Relaxed structures from a DFT study of gaseous WCl5(OEt); name: pentachloro(ethoxo)tungsten

They can include metastable forms and fragments. An ion may have rearranged or come apart. Learned potentials proposed many of the starting structures.

The neutral form of WCl5(OEt) (2 C, 5 Cl, 5 H, 1 O and 1 W atoms, singlet), relaxed in ωB97X-D3(BJ):
14
pbc="F F F"
W 0.42 -0.629 1.714
Cl 2.206 0.816 1.424
Cl 1.478 -2.289 0.495
Cl 1.542 -1.435 3.54
Cl -0.649 0.95 2.97
Cl -1.347 -2.028 2.081
C -1.059 0.866 -1.938
C 0.152 0.315 -1.213
O -0.182 -0.013 0.13
H -1.425 1.781 -1.45
H -1.872 0.126 -1.963
H -0.779 1.112 -2.974
H 0.536 -0.615 -1.666
H 0.98 1.042 -1.151

The cation of WCl5(OEt) (2 C, 5 Cl, 5 H, 1 O and 1 W atoms, charge +1, doublet), relaxed in ωB97X-D3(BJ):
14
pbc="F F F"
W 0.453 -0.091 1.793
Cl 0.392 -2.292 1.651
Cl -1.164 0.544 3.145
Cl 1.961 -0.17 3.46
Cl 2.409 0.163 0.339
Cl 1.293 2.173 1.413
C -0.621 -0.636 -1.984
C -0.731 0.566 -1.073
O -0.47 0.169 0.294
H -1.352 -1.411 -1.71
H 0.393 -1.062 -1.963
H -0.835 -0.312 -3.013
H 0.01 1.351 -1.295
H -1.738 1.009 -1.057

The anion of WCl5(OEt) (2 C, 5 Cl, 5 H, 1 O and 1 W atoms, charge -1, doublet), relaxed in ωB97X-D3(BJ):
14
pbc="F F F"
W 0.411 -0.624 1.719
Cl 2.263 0.844 1.378
Cl 1.46 -2.306 0.386
Cl 1.582 -1.495 3.534
Cl -0.627 0.993 3.067
Cl -1.408 -2.056 2.104
C -1.052 0.838 -1.963
C 0.144 0.346 -1.168
O -0.239 0.033 0.149
H -1.481 1.742 -1.504
H -1.835 0.065 -2.005
H -0.743 1.081 -2.993
H 0.584 -0.568 -1.602
H 0.942 1.107 -1.101

The neutral form of WCl4(OEt) (2 C, 4 Cl, 5 H, 1 O and 1 W atoms, doublet), relaxed in ωB97X-D3(BJ):
13
pbc="F F F"
W 1.802 -0.147 -0.233
Cl 3.459 -1.568 0.35
Cl 1.902 1.052 -2.145
Cl 0.826 -1.865 -1.463
Cl 2.931 1.553 0.846
C -1.776 0.578 -0.154
C -1.058 -0.343 0.808
O 0.355 -0.058 0.812
H -2.855 0.362 -0.13
H -1.416 0.421 -1.182
H -1.625 1.632 0.124
H -1.391 -0.213 1.848
H -1.153 -1.401 0.518

The cation of WCl4(OEt) (2 C, 4 Cl, 5 H, 1 O and 1 W atoms, charge +1, singlet), relaxed in ωB97X-D3(BJ):
13
pbc="F F F"
W -1.337 -0.056 1.444
Cl -2.73 -0.34 -0.241
Cl -1.365 1.903 2.44
Cl -2.866 -0.876 2.871
Cl 0.005 -1.691 2.162
C 0.925 -0.065 -1.836
C 1.227 0.323 -0.405
O 0.001 0.393 0.355
H 0.276 0.676 -2.323
H 0.455 -1.059 -1.89
H 1.874 -0.106 -2.391
H 1.848 -0.419 0.124
H 1.687 1.318 -0.312

The anion of WCl4(OEt) (2 C, 4 Cl, 5 H, 1 O and 1 W atoms, charge -1, triplet), relaxed in ωB97X-D3(BJ):
13
pbc="F F F"
W 1.822 -0.078 -0.321
Cl 1.813 0.911 -2.405
Cl 3.422 -1.557 0.446
Cl 3.056 1.764 0.577
Cl 0.615 -1.959 -1.253
C -1.828 0.395 -0.168
C -0.929 -0.199 0.904
O 0.386 0.332 0.81
H -2.86 0.022 -0.056
H -1.46 0.108 -1.165
H -1.839 1.494 -0.097
H -1.299 0.065 1.911
H -0.9 -1.296 0.817
